Relaxed structures from a DFT study of Ru(C2H5)(CO)2 adsorbed on Ru(10-15)

They can include metastable forms and reference structures, such as a clean host or a free molecule. Learned potentials proposed many of the starting structures, and made any amorphous part.

A slab (C4H5O2Ru81), relaxed in rev-vdW-DF2 with the first 40 atoms held:
92
Lattice="12.5651 0 0 -1.1695 10.7792 0 0 0 25" pbc="T T F"
Ru 6.883 0.747 6
Ru 6.591 3.442 6
Ru 6.299 6.136 6
Ru 6.006 8.831 6
Ru 0.308 0.034 6.134
Ru 0.016 2.728 6.134
Ru -0.276 5.423 6.134
Ru -0.569 8.118 6.134
Ru 4.544 1.856 6.803
Ru 4.252 4.551 6.803
Ru 3.96 7.246 6.803
Ru 3.667 9.941 6.803
Ru 10.535 1.143 6.937
Ru 10.242 3.838 6.937
Ru 9.95 6.533 6.937
Ru 9.657 9.227 6.937
Ru 2.498 0.271 7.607
Ru 2.205 2.966 7.607
Ru 1.913 5.661 7.607
Ru 1.621 8.355 7.607
Ru 8.196 2.252 7.741
Ru 7.903 4.947 7.741
Ru 7.611 7.642 7.741
Ru 7.318 10.337 7.741
Ru 0.159 1.381 8.411
Ru -0.134 4.075 8.411
Ru -0.426 6.77 8.411
Ru -0.718 9.465 8.411
Ru 6.149 0.667 8.544
Ru 5.857 3.362 8.544
Ru 5.564 6.057 8.544
Ru 5.272 8.752 8.544
Ru 10.385 2.49 9.214
Ru 10.092 5.185 9.214
Ru 9.8 7.88 9.214
Ru 9.508 10.574 9.214
Ru 3.81 1.777 9.348
Ru 3.518 4.471 9.348
Ru 3.225 7.166 9.348
Ru 2.933 9.861 9.348
Ru 8.334 0.899 10.013
Ru 8.048 3.603 10.004
Ru 7.763 6.292 10.006
Ru 7.463 8.986 10.004
Ru 1.763 0.199 10.131
Ru 1.473 2.894 10.114
Ru 1.181 5.587 10.118
Ru 0.895 8.278 10.116
Ru 6.005 2.013 10.799
Ru 5.708 4.713 10.799
Ru 5.417 7.4 10.8
Ru 5.126 10.104 10.803
Ru 11.979 1.304 10.94
Ru 11.691 3.989 10.946
Ru 11.383 6.692 10.949
Ru 11.097 9.385 10.946
Ru 3.921 0.425 11.646
Ru 3.343 5.817 11.644
Ru 3.058 8.511 11.649
Ru 9.626 2.428 11.69
Ru 3.634 3.118 11.657
Ru 9.335 5.1 11.731
Ru 9.036 7.785 11.722
Ru 8.759 10.449 11.713
Ru 1.587 1.572 12.333
Ru 1.318 4.257 12.323
Ru 0.972 6.934 12.334
Ru 0.717 9.605 12.332
Ru 7.552 0.822 12.542
Ru 7.263 3.522 12.476
Ru 6.972 6.207 12.469
Ru 6.667 8.888 12.473
Ru 11.84 2.664 13.148
Ru 11.606 5.35 13.095
Ru 11.284 8.032 13.109
Ru 11.032 10.724 13.095
Ru 5.308 1.945 13.234
Ru 5.024 4.635 13.234
Ru 4.73 7.323 13.234
Ru 4.435 10.018 13.238
Ru 9.827 1.159 14.014
C 9.538 10.251 14.449
H 12.077 2.822 15.003
H 9.908 4.394 14.96
O 9.576 9.238 15.095
C 8.42 1.06 15.276
C 10.98 2.508 15.301
C 10.267 3.763 15.796
H 11.261 1.847 16.136
O 7.666 1.005 16.162
H 9.38 3.501 16.392
H 10.928 4.379 16.43

A slab (C4H5O2Ru81), relaxed in rev-vdW-DF2 with the first 40 atoms held:
92
Lattice="12.5651 0 0 -1.1695 10.7792 0 0 0 25" pbc="T T F"
Ru 6.883 0.747 6
Ru 6.591 3.442 6
Ru 6.299 6.136 6
Ru 6.006 8.831 6
Ru 0.308 0.034 6.134
Ru 0.016 2.728 6.134
Ru -0.276 5.423 6.134
Ru -0.569 8.118 6.134
Ru 4.544 1.856 6.803
Ru 4.252 4.551 6.803
Ru 3.96 7.246 6.803
Ru 3.667 9.941 6.803
Ru 10.535 1.143 6.937
Ru 10.242 3.838 6.937
Ru 9.95 6.533 6.937
Ru 9.657 9.227 6.937
Ru 2.498 0.271 7.607
Ru 2.205 2.966 7.607
Ru 1.913 5.661 7.607
Ru 1.621 8.355 7.607
Ru 8.196 2.252 7.741
Ru 7.903 4.947 7.741
Ru 7.611 7.642 7.741
Ru 7.318 10.337 7.741
Ru 0.159 1.381 8.411
Ru -0.134 4.075 8.411
Ru -0.426 6.77 8.411
Ru -0.718 9.465 8.411
Ru 6.149 0.667 8.544
Ru 5.857 3.362 8.544
Ru 5.564 6.057 8.544
Ru 5.272 8.752 8.544
Ru 10.385 2.49 9.214
Ru 10.092 5.185 9.214
Ru 9.8 7.88 9.214
Ru 9.508 10.574 9.214
Ru 3.81 1.777 9.348
Ru 3.518 4.471 9.348
Ru 3.225 7.166 9.348
Ru 2.933 9.861 9.348
Ru 8.348 0.909 10.006
Ru 8.049 3.596 10.003
Ru 7.748 6.299 10.013
Ru 7.461 8.993 10.005
Ru 1.77 0.189 10.116
Ru 1.477 2.88 10.118
Ru 1.182 5.573 10.116
Ru 0.889 8.268 10.129
Ru 6.001 2.011 10.8
Ru 5.71 4.713 10.801
Ru 5.421 7.402 10.801
Ru 5.124 10.104 10.799
Ru 11.969 1.295 10.948
Ru 11.689 4.001 10.947
Ru 11.395 6.685 10.941
Ru 11.098 9.382 10.946
Ru 3.931 0.431 11.644
Ru 3.641 3.119 11.647
Ru 3.337 5.816 11.65
Ru 9.626 2.411 11.73
Ru 9.339 5.081 11.69
Ru 9.042 7.841 11.713
Ru 3.047 8.507 11.654
Ru 8.742 10.502 11.723
Ru 1.56 1.52 12.333
Ru 1.323 4.205 12.324
Ru 1.01 6.889 12.333
Ru 0.715 9.631 12.332
Ru 7.557 0.825 12.47
Ru 7.264 3.511 12.476
Ru 6.965 6.208 12.542
Ru 6.663 8.923 12.473
Ru 11.897 2.653 13.094
Ru 11.549 5.327 13.148
Ru 11.319 8.06 13.097
Ru 10.992 10.744 13.109
Ru 5.319 1.944 13.235
Ru 5.018 4.63 13.236
Ru 4.724 7.337 13.236
Ru 4.433 10.028 13.232
Ru 9.261 6.364 14.012
C 9.762 8.201 14.454
H 10.033 3.227 14.964
H 11.811 5.228 15.007
O 9.58 9.193 15.107
C 10.672 5.299 15.305
C 7.866 6.159 15.275
C 10.248 3.92 15.8
H 10.805 6.007 16.139
O 7.12 6.045 16.161
H 11.026 3.462 16.434
H 9.325 3.984 16.396

A slab (C4H5O2Ru81), relaxed in rev-vdW-DF2 with the first 40 atoms held:
92
Lattice="12.5651 0 0 -1.1695 10.7792 0 0 0 25" pbc="T T F"
Ru 6.883 0.747 6
Ru 6.591 3.442 6
Ru 6.299 6.136 6
Ru 6.006 8.831 6
Ru 0.308 0.034 6.134
Ru 0.016 2.728 6.134
Ru -0.276 5.423 6.134
Ru -0.569 8.118 6.134
Ru 4.544 1.856 6.803
Ru 4.252 4.551 6.803
Ru 3.96 7.246 6.803
Ru 3.667 9.941 6.803
Ru 10.535 1.143 6.937
Ru 10.242 3.838 6.937
Ru 9.95 6.533 6.937
Ru 9.657 9.227 6.937
Ru 2.498 0.271 7.607
Ru 2.205 2.966 7.607
Ru 1.913 5.661 7.607
Ru 1.621 8.355 7.607
Ru 8.196 2.252 7.741
Ru 7.903 4.947 7.741
Ru 7.611 7.642 7.741
Ru 7.318 10.337 7.741
Ru 0.159 1.381 8.411
Ru -0.134 4.075 8.411
Ru -0.426 6.77 8.411
Ru -0.718 9.465 8.411
Ru 6.149 0.667 8.544
Ru 5.857 3.362 8.544
Ru 5.564 6.057 8.544
Ru 5.272 8.752 8.544
Ru 10.385 2.49 9.214
Ru 10.092 5.185 9.214
Ru 9.8 7.88 9.214
Ru 9.508 10.574 9.214
Ru 3.81 1.777 9.348
Ru 3.518 4.471 9.348
Ru 3.225 7.166 9.348
Ru 2.933 9.861 9.348
Ru 8.333 0.903 9.979
Ru 8.051 3.599 10.004
Ru 7.763 6.297 10.002
Ru 7.466 8.993 10.006
Ru 1.766 0.199 10.132
Ru 1.476 2.893 10.12
Ru 1.184 5.588 10.117
Ru 0.891 8.277 10.122
Ru 6 2.01 10.805
Ru 5.703 4.71 10.796
Ru 5.42 7.398 10.797
Ru 5.112 10.093 10.79
Ru 11.977 1.297 10.932
Ru 11.692 3.989 10.939
Ru 11.093 9.385 10.948
Ru 11.393 6.692 10.951
Ru 3.347 5.81 11.649
Ru 3.93 0.433 11.65
Ru 9.653 2.443 11.678
Ru 3.639 3.107 11.671
Ru 9.337 5.106 11.716
Ru 9.042 7.788 11.721
Ru 3.051 8.512 11.656
Ru 8.752 10.478 11.759
Ru 1.565 1.579 12.348
Ru 1.305 4.244 12.328
Ru 0.982 6.934 12.335
Ru 0.706 9.614 12.338
Ru 7.589 0.791 12.531
Ru 7.277 3.551 12.46
Ru 6.976 6.207 12.466
Ru 6.66 8.88 12.469
Ru 11.595 5.344 13.121
Ru 11.303 8.044 13.103
Ru 11.008 10.71 13.123
Ru 11.862 2.688 13.153
Ru 5.025 4.653 13.229
Ru 4.733 7.319 13.229
Ru 4.417 9.983 13.23
Ru 5.327 1.952 13.287
Ru 9.739 1.289 13.987
C 7.792 1.542 14.403
C 9.472 10.341 14.434
H 9.83 4.632 14.876
O 6.86 1.928 15.104
C 11.135 2.887 15.151
H 11.602 5.046 15.164
O 9.29 9.495 15.257
C 10.748 4.335 15.413
H 10.296 2.226 15.603
H 12.017 2.574 15.736
H 10.586 4.567 16.482
